Relaxed surfaces of BaLaThCuS5 (Fmmm)

Miller indices refer to the conventional cell with roughly a = 11.2 Å, b = 11.2 Å, c = 13.7 Å. A slab's termination, or an adsorbate's site, needn't be the most stable one. Unless it was free, the lattice is the bulk crystal's, which may come from another functional.

A (111) slab (8 Ba, 8 Cu, 8 La, 40 S and 8 Th atoms), relaxed in r2SCAN:
72
Lattice="8.7451 0 0 1.6197 14.1383 0 0 0 29.448" pbc="T T F"
S 2.247 0.424 7.901
S 6.993 2.557 7.982
S 3.467 9.664 8.093
Th 4.027 12.154 9.097
Th 7.511 4.852 9.191
S 4.887 5.606 9.241
S 10.045 12.523 9.417
La 8.852 1.242 9.607
Ba 4.238 2.184 9.66
S 1.34 3.897 9.667
S 6.538 10.903 9.664
Ba 9.569 9.477 9.835
Cu 2.796 5.493 9.968
La 4.988 8.521 10.101
Cu 7.9 12.537 10.074
S 7.648 7.123 10.828
S 4.117 13.962 11.263
S 6.261 0.184 11.358
S 6.993 3.549 11.413
S 2.631 7.167 11.425
S 3.415 10.573 11.474
La 5.223 5.687 12.414
La 1.674 12.826 12.455
S 3.826 3.22 12.804
Cu 7.795 8.314 12.817
S 8.991 10.317 12.864
Cu 2.552 1.306 12.999
Ba 0.856 4.771 13.014
Ba 5.973 11.911 13.034
S 5.54 8.541 13.25
S 0.317 1.533 13.362
Th 6.378 1.733 13.626
Th 2.826 8.806 13.653
S 6.541 4.562 14.635
S 3.438 6.137 14.723
S 9.019 7.677 14.692
S 8.547 13.225 14.725
S 3.823 0.661 14.813
S 2.965 11.684 14.756
Th 3.987 3.491 15.822
Th 9.158 10.556 15.795
S 1.303 3.691 16.086
S 6.445 10.821 16.199
Ba 0.764 0.453 16.434
Cu 7.813 3.917 16.449
Ba 6.011 7.451 16.414
S 6.539 2.004 16.644
S 2.994 9.045 16.584
Cu 4.19 11.048 16.631
La 1.565 6.536 16.994
La 6.762 13.675 17.034
S 3.371 1.675 18.035
S 8.57 8.789 17.974
S 9.354 12.195 18.023
S 4.104 5.04 18.09
S 7.867 5.4 18.185
S 4.336 12.239 18.62
La 6.997 10.841 19.347
Cu 4.085 6.825 19.374
Cu 9.188 13.869 19.48
Ba 2.415 9.885 19.613
S 0.28 1.326 19.781
Ba 6.127 3.04 19.788
La 1.513 3.982 19.841
S 5.447 8.459 19.784
S 1.94 6.839 20.031
S 7.097 13.756 20.207
Th 2.854 0.372 20.257
Th 7.957 7.208 20.351
S 8.517 9.698 21.355
S 3.372 2.666 21.466
S 8.118 4.799 21.547

A (111) slab (4 Ba, 4 Cu, 4 La, 20 S and 4 Th atoms), relaxed in r2SCAN with the first 15 atoms held:
36
Lattice="7.9162 0 0 3.9358 7.8094 0 0 0 29.3273" pbc="T T F"
Th 2.638 1.345 12.437
S 5.15 6.844 12.74
Cu 3.936 4.938 13.036
Ba 7.894 4.908 13.018
S 5.083 2.957 13.195
La 6.638 0.644 13.629
S 1.214 2.203 14.603
S 3.958 0 14.724
S 10.638 5.606 14.845
La 5.213 7.165 15.819
S 6.769 4.852 16.253
Ba 3.958 2.902 16.43
Cu 7.916 2.871 16.412
S 6.702 0.966 16.708
Th 9.214 6.465 17.011
S 6.846 1.541 8.092
S 3.586 4.058 8.075
La 8.984 3.211 9.019
S 2.693 0.959 9.522
Ba 3.934 6.798 9.664
Th 5.11 2.61 9.775
S 6.713 4.852 9.868
Cu 7.493 6.827 10.086
S 7.907 1.941 11.444
S 2.646 4.06 11.358
S 9.039 7.659 11.421
S 2.771 0.187 18.135
S 3.939 5.737 18.099
S 8.931 3.651 18.581
Th 6.581 5.301 19.215
Cu 4.365 0.942 19.494
Ba 7.83 0.847 19.612
S 5.281 2.884 19.898
S 9.06 6.709 20.115
La 3.031 4.624 20.436
S 5.115 6.246 21.313

A (101) slab (6 Ba, 6 Cu, 6 La, 30 S and 6 Th atoms), relaxed in r2SCAN:
54
Lattice="8.7653 0 0 0 11.1635 0 0 0 28.7338" pbc="T T F"
S 1.731 2.871 8.1
S 3.925 10.892 8.394
Cu 6.101 10.991 8.51
La 1.282 0.228 8.645
S 7.685 9.417 8.722
S 7.308 1.685 8.991
S 2.155 5.917 9.712
S 6.648 5.57 9.879
Ba 4.373 2.642 9.963
Th 0.099 3.688 10.081
Ba 4.371 8.352 10.131
Th 8.708 7.451 10.315
S 1.5 9.48 11.155
S 1.431 1.678 11.322
La 7.672 0.026 11.432
Cu 2.591 5.64 11.983
S 4.891 0.006 12.051
S 6.929 8.38 12.216
Cu 2.62 11.12 12.221
S 6.978 2.807 12.266
S 0.335 5.576 12.545
La 6.298 5.545 12.9
S 3.762 3.916 13.105
S 3.761 7.268 13.205
S 7.585 11.135 14.246
Th 5.17 1.883 14.367
Ba 0.788 2.817 14.367
Ba 0.788 8.369 14.367
Th 5.17 9.354 14.367
S 2.756 11.135 14.488
S 6.58 7.268 15.529
S 6.579 3.916 15.628
La 4.043 5.545 15.834
S 1.24 5.576 16.189
S 3.363 2.807 16.468
S 3.412 8.38 16.518
Cu 7.721 11.12 16.513
S 5.45 0.006 16.683
Cu 7.75 5.64 16.751
La 2.669 0.026 17.302
S 0.144 1.678 17.412
S 0.075 9.48 17.579
Th 1.633 7.451 18.418
Ba 5.97 8.352 18.603
Th 1.477 3.688 18.653
Ba 5.968 2.642 18.771
S 3.693 5.57 18.854
S 8.186 5.917 19.021
S 3.033 1.685 19.743
S 2.656 9.417 20.012
La 0.294 0.228 20.089
Cu 4.24 10.991 20.224
S 6.416 10.892 20.34
S 8.61 2.871 20.634

A (011) slab (6 Ba, 6 Cu, 6 La, 30 S and 6 Th atoms), relaxed in r2SCAN:
54
Lattice="8.7451 0 0 0 11.2267 0 0 0 28.7354" pbc="T T F"
S 5.329 2.695 8.038
S 7.392 10.798 8.353
Cu 0.812 11.029 8.533
S 2.589 9.633 8.725
Th 4.878 0.243 8.807
S 2.082 1.606 9.095
S 5.832 5.851 9.75
Ba 7.928 2.875 10.015
La 3.655 3.788 10.076
S 1.221 5.613 10.068
La 3.533 7.456 10.224
Ba 7.877 8.305 10.209
S 5.008 9.61 11.171
S 4.938 1.626 11.319
Th 2.385 0.029 11.483
S 8.446 0.044 11.907
Cu 6.114 5.675 12.014
S 1.736 8.455 12.181
S 1.814 2.855 12.275
Cu 6.216 11.185 12.273
S 3.869 5.639 12.639
Th 1.163 5.586 12.9
S 7.381 4.035 13.145
S 7.361 7.219 13.271
S 2.524 11.225 14.202
La 0 1.854 14.368
Ba 4.373 2.858 14.368
Ba 4.373 8.414 14.368
La 0 9.452 14.368
S 6.221 11.225 14.534
S 1.384 7.219 15.465
S 1.364 4.035 15.591
Th 7.582 5.586 15.835
S 4.876 5.639 16.097
S 6.931 2.855 16.46
Cu 2.529 11.185 16.463
S 7.01 8.455 16.555
Cu 2.631 5.675 16.722
S 0.299 0.044 16.828
Th 6.36 0.029 17.252
S 3.807 1.626 17.417
S 3.737 9.61 17.565
La 5.212 7.456 18.511
Ba 0.868 8.305 18.527
Ba 0.817 2.875 18.721
La 5.09 3.788 18.66
S 7.524 5.613 18.667
S 2.913 5.851 18.985
S 6.663 1.606 19.641
Th 3.867 0.243 19.928
S 6.156 9.633 20.01
Cu 7.933 11.029 20.202
S 1.353 10.798 20.382
S 3.416 2.695 20.698

A (001) slab (4 Ba, 4 Cu, 4 La, 20 S and 4 Th atoms), relaxed in r2SCAN:
36
Lattice="7.9162 0 0 0.0447 7.916 0 0 0 29.2642" pbc="T T F"
Ba 3.958 0 8.306
Cu 3.98 3.958 8.749
S 5.466 2.564 9.076
S 2.495 5.352 9.076
S 1.22 1.043 9.544
S 6.741 6.873 9.544
Th 6.696 1.328 11.199
Th 1.265 6.588 11.199
S 3.958 0 11.324
S 0.022 3.958 11.336
La 2.629 2.644 11.355
La 5.332 5.272 11.355
S 5.178 2.72 13.027
S 2.783 5.196 13.027
S 1.131 1.122 13.102
S 6.83 6.794 13.102
Cu 3.98 3.958 14.513
Ba 3.958 0 14.622
Ba 0.022 3.958 14.642
Cu 0 0 14.751
S 6.719 1.238 16.238
S 2.849 2.836 16.162
S 5.111 5.08 16.162
S 1.242 6.678 16.238
S 3.958 0 17.928
La 1.351 1.314 17.909
S 0.022 3.958 17.94
La 6.609 6.602 17.909
Th 5.201 2.63 18.066
Th 2.76 5.286 18.066
S 2.76 2.915 19.72
S 5.2 5.002 19.72
S 6.431 1.394 20.188
S 1.53 6.522 20.188
Cu 0 0 20.515
Ba 0.022 3.958 20.958
